Relaxed structures: Pm-3m PbTiO3(110) on Fdd2 Au2O3(110)

3 cells of PbTiO3(110) on 2 of Au2O3(110), with [001] along [001]; the film is strained by −0.2% and −2.1% in the plane and +1.0% along its normal. The learned potential PET-MAD placed the film on the substrate, for up to three pairs of terminations. DFT then relaxed up to 6 Å on each side of the interface, with the rest of the substrate held and the rest of the film rigid, and the same atoms of each slab alone.

The interface (48 Au, 135 O, 21 Pb and 21 Ti atoms), relaxed in r2SCAN+rVV10:
225
Lattice="3.8468 0 0 0 16.63 0 0 0 57.6" pbc="T T F"
O 0.167 3.611 6.507
O 0.167 11.926 6.507
Au 0.316 5.36 7.407
Au 0.316 13.675 7.407
O 3.359 1.013 7.649
O 3.359 9.328 7.649
Au 2.754 2.865 7.826
Au 2.754 11.18 7.826
O 2.236 5.011 7.871
O 2.236 13.326 7.871
O 0.481 6.811 8.892
O 0.481 15.126 8.892
Au 0.859 0.483 9.013
Au 0.859 8.798 9.013
O 1.38 2.389 9.274
O 1.38 10.704 9.274
Au 1.891 5.619 9.829
Au 1.891 13.934 9.829
O 2.157 0.024 10.458
O 3.134 4.237 10.468
O 2.157 8.339 10.458
O 3.134 12.552 10.468
Au 1.898 2.879 11.183
Au 1.898 11.194 11.183
O 1.437 6.025 11.731
O 1.437 14.34 11.731
Au 0.94 7.958 11.944
Au 0.94 16.273 11.944
O 0.482 1.623 12.004
O 0.482 9.938 12.004
O 2.405 3.504 13.049
O 2.405 11.819 13.049
Au 2.864 5.484 13.108
Au 2.864 13.799 13.108
O 3.367 7.418 13.345
O 3.367 15.733 13.345
Au 3.825 2.235 13.854
Au 3.825 10.55 13.854
O 1.222 0.893 14.565
O 0.26 5.05 14.565
O 1.222 9.208 14.565
O 0.26 13.365 14.565
Au 3.825 7.865 15.276
Au 3.825 16.18 15.276
O 3.367 2.683 15.784
O 3.367 10.998 15.784
Au 2.864 4.617 16.021
Au 2.864 12.932 16.021
O 2.405 6.597 16.08
O 2.405 14.912 16.08
O 0.482 0.162 17.125
O 0.482 8.477 17.125
Au 0.94 2.143 17.185
Au 0.94 10.458 17.185
O 1.444 4.077 17.422
O 1.444 12.392 17.422
Au 1.902 7.209 17.93
Au 1.902 15.524 17.93
O 2.184 1.709 18.641
O 3.146 5.867 18.641
O 2.184 10.024 18.641
O 3.146 14.182 18.641
Au 1.902 4.524 19.352
Au 1.902 12.839 19.352
O 1.444 7.656 19.86
O 1.444 15.971 19.86
Au 0.94 1.275 20.097
Au 0.94 9.59 20.097
O 0.482 3.256 20.157
O 0.482 11.571 20.157
O 2.405 5.136 21.202
O 2.405 13.451 21.202
Au 2.864 7.116 21.262
Au 2.864 15.431 21.262
O 3.367 0.735 21.499
O 3.367 9.05 21.499
Au 3.825 3.868 22.007
Au 3.825 12.183 22.007
O 1.222 2.525 22.718
O 0.26 6.683 22.718
O 1.222 10.84 22.718
O 0.26 14.998 22.718
Au 3.825 1.183 23.429
Au 3.825 9.498 23.429
O 3.367 4.315 23.937
O 3.367 12.63 23.937
Au 2.864 6.249 24.174
O 2.405 8.229 24.234
Au 2.864 14.564 24.174
O 2.405 16.544 24.234
O 0.487 1.796 25.252
Au 0.968 3.778 25.299
O 0.471 10.103 25.272
Au 0.92 12.08 25.355
O 1.48 5.704 25.585
O 1.428 14.005 25.59
Au 1.848 0.485 26.064
Au 1.891 8.846 26.091
O 2.239 3.317 26.692
O 2.102 11.631 26.848
O 3.053 15.766 26.834
O 3.103 7.539 26.875
Au 1.842 6.192 27.529
Au 1.832 14.412 27.547
O 1.335 0.927 27.913
O 1.378 9.25 28.015
Au 0.995 2.844 28.132
O 0.517 4.803 28.196
Au 0.807 11.156 28.264
O 0.411 13.138 28.388
Au 3.108 0.25 29.41
O 2.094 6.858 29.428
O 2.354 14.975 29.411
O 3.668 2.2 29.628
Au 2.635 8.83 29.576
O 3.269 10.689 29.649
Au 3.737 5.274 30.014
Au 3.649 13.657 30.228
O 0.995 12.339 30.998
Pb 1.294 1.571 31.399
O 3.357 8.636 31.47
O 3.214 5.711 31.863
O 3.087 14.082 32.073
O 3.254 2.653 32.172
Pb 1.322 6.877 32.667
O 1.434 10.278 32.849
Ti 3.343 9.825 32.864
O 1.236 15.946 32.876
Pb 1.441 12.588 33.02
Ti 3.255 4.184 33.081
O 1.325 4.448 33.236
Ti 3.289 15.624 33.238
O 3.329 11.782 33.832
O 3.328 8.814 34.34
O 3.184 0.478 34.479
O 3.265 5.991 34.482
O 3.277 14.471 34.589
O 3.251 3.326 34.8
O 1.378 12.795 35.427
Ti 3.259 1.792 35.809
Pb 1.335 4.458 35.819
Ti 3.277 7.192 35.79
O 1.36 7.479 35.863
Pb 1.362 9.86 35.851
Ti 3.299 12.895 35.851
Pb 1.365 15.866 35.882
O 1.32 1.742 36.025
O 3.292 11.508 37.101
O 3.256 0.278 37.249
O 3.28 8.833 37.212
O 3.284 14.122 37.243
O 3.279 6.012 37.275
O 3.255 3.101 37.399
Pb 1.349 1.771 38.655
O 1.349 4.543 38.655
Ti 3.272 4.543 38.655
Pb 1.349 7.314 38.655
O 1.349 10.086 38.655
Ti 3.272 10.086 38.655
Pb 1.349 12.858 38.655
O 1.349 15.63 38.655
Ti 3.272 15.63 38.655
O 3.272 0.385 40.058
O 3.272 3.157 40.058
O 3.272 5.929 40.058
O 3.272 8.7 40.058
O 3.272 11.472 40.058
O 3.272 14.244 40.058
O 1.349 1.771 41.462
Ti 3.272 1.771 41.462
Pb 1.349 4.543 41.462
O 1.349 7.314 41.462
Ti 3.272 7.314 41.462
Pb 1.349 10.086 41.462
O 1.349 12.858 41.462
Ti 3.272 12.858 41.462
Pb 1.349 15.63 41.462
O 3.272 0.385 42.866
O 3.272 3.157 42.866
O 3.272 5.929 42.866
O 3.272 8.7 42.866
O 3.272 11.472 42.866
O 3.272 14.244 42.866
Pb 1.349 1.771 44.27
O 1.349 4.543 44.27
Ti 3.272 4.543 44.27
Pb 1.349 7.314 44.27
O 1.349 10.086 44.27
Ti 3.272 10.086 44.27
Pb 1.349 12.858 44.27
O 1.349 15.63 44.27
Ti 3.272 15.63 44.27
O 3.272 0.385 45.673
O 3.272 3.157 45.673
O 3.272 5.929 45.673
O 3.272 8.7 45.673
O 3.272 11.472 45.673
O 3.272 14.244 45.673
Pb 1.349 4.297 46.994
Pb 1.349 9.84 46.994
Pb 1.349 15.384 46.994
Ti 3.27 1.599 47.132
O 1.35 1.829 47.082
Ti 3.27 7.142 47.132
O 1.35 7.373 47.082
Ti 3.27 12.686 47.132
O 1.35 12.916 47.082
O 3.273 3.251 48.37
O 3.273 8.795 48.37
O 3.273 14.338 48.37
O 3.271 0.503 48.607
O 3.271 6.047 48.607
O 3.271 11.59 48.607
Ti 3.273 4.19 49.929
Ti 3.273 9.733 49.929
Ti 3.273 15.277 49.929
Pb 1.347 1.544 49.961
Pb 1.347 7.088 49.961
Pb 1.347 12.631 49.961
O 1.349 4.691 50.135
O 1.349 10.234 50.135
O 1.349 15.777 50.135
O 3.27 2.844 51.024
O 3.27 8.387 51.024
O 3.27 13.931 51.024

The strained slab of Pm-3m PbTiO3(110) alone (63 O, 21 Pb and 21 Ti atoms), relaxed in r2SCAN+rVV10:
105
Lattice="3.8468 0 0 0 16.63 0 0 0 33.6" pbc="T T F"
O 3.264 2.827 7.27
O 3.263 8.37 7.27
O 3.263 13.914 7.27
O 1.34 4.675 8.148
O 1.34 10.218 8.148
O 1.34 15.762 8.148
Pb 1.341 1.569 8.318
Ti 3.264 4.199 8.338
Pb 1.341 7.113 8.318
Ti 3.264 9.742 8.338
Pb 1.341 12.656 8.318
Ti 3.264 15.285 8.338
O 3.263 0.509 9.654
O 3.263 6.053 9.654
O 3.263 11.596 9.654
O 3.264 3.265 9.899
O 3.264 8.808 9.899
O 3.264 14.351 9.899
Ti 3.265 1.601 11.136
Ti 3.265 7.144 11.136
Ti 3.265 12.688 11.136
O 1.34 1.837 11.163
O 1.34 7.38 11.163
O 1.34 12.924 11.163
Pb 1.342 4.312 11.251
Pb 1.342 9.855 11.251
Pb 1.342 15.399 11.251
O 3.264 0.368 12.565
O 3.264 3.151 12.607
O 3.264 5.911 12.565
O 3.264 8.695 12.607
O 3.264 11.454 12.565
O 3.264 14.238 12.607
Pb 1.341 1.725 13.988
O 1.341 4.497 13.988
Ti 3.265 4.497 13.988
Pb 1.341 7.268 13.988
O 1.341 10.04 13.988
Ti 3.265 10.04 13.988
Pb 1.341 12.812 13.988
O 1.341 15.584 13.988
Ti 3.265 15.584 13.988
O 3.265 0.339 15.391
O 3.265 3.111 15.391
O 3.265 5.883 15.391
O 3.265 8.654 15.391
O 3.265 11.426 15.391
O 3.265 14.198 15.391
O 1.341 1.725 16.795
Ti 3.265 1.725 16.795
Pb 1.341 4.497 16.795
O 1.341 7.268 16.795
Ti 3.265 7.268 16.795
Pb 1.341 10.04 16.795
O 1.341 12.812 16.795
Ti 3.265 12.812 16.795
Pb 1.341 15.584 16.795
O 3.265 0.339 18.199
O 3.265 3.111 18.199
O 3.265 5.883 18.199
O 3.265 8.654 18.199
O 3.265 11.426 18.199
O 3.265 14.198 18.199
Pb 1.341 1.725 19.603
O 1.341 4.497 19.603
Ti 3.265 4.497 19.603
Pb 1.341 7.268 19.603
O 1.341 10.04 19.603
Ti 3.265 10.04 19.603
Pb 1.341 12.812 19.603
O 1.341 15.584 19.603
Ti 3.265 15.584 19.603
O 3.265 0.339 21.006
O 3.265 3.111 21.006
O 3.265 5.883 21.006
O 3.265 8.654 21.006
O 3.265 11.426 21.006
O 3.265 14.198 21.006
Pb 1.341 4.251 22.327
Pb 1.341 9.794 22.327
Pb 1.341 15.338 22.327
O 1.342 1.783 22.415
O 1.342 7.327 22.415
O 1.342 12.87 22.415
Ti 3.262 1.553 22.465
Ti 3.262 7.096 22.465
Ti 3.262 12.64 22.465
O 3.265 3.205 23.703
O 3.265 8.749 23.703
O 3.265 14.292 23.703
O 3.263 0.457 23.94
O 3.263 6 23.94
O 3.263 11.544 23.94
Pb 1.339 1.498 25.294
Ti 3.265 4.144 25.262
Pb 1.339 7.042 25.294
Ti 3.265 9.687 25.262
Pb 1.339 12.585 25.294
Ti 3.265 15.231 25.262
O 1.341 4.645 25.468
O 1.341 10.188 25.468
O 1.341 15.731 25.468
O 3.262 2.798 26.357
O 3.262 8.341 26.357
O 3.262 13.885 26.357
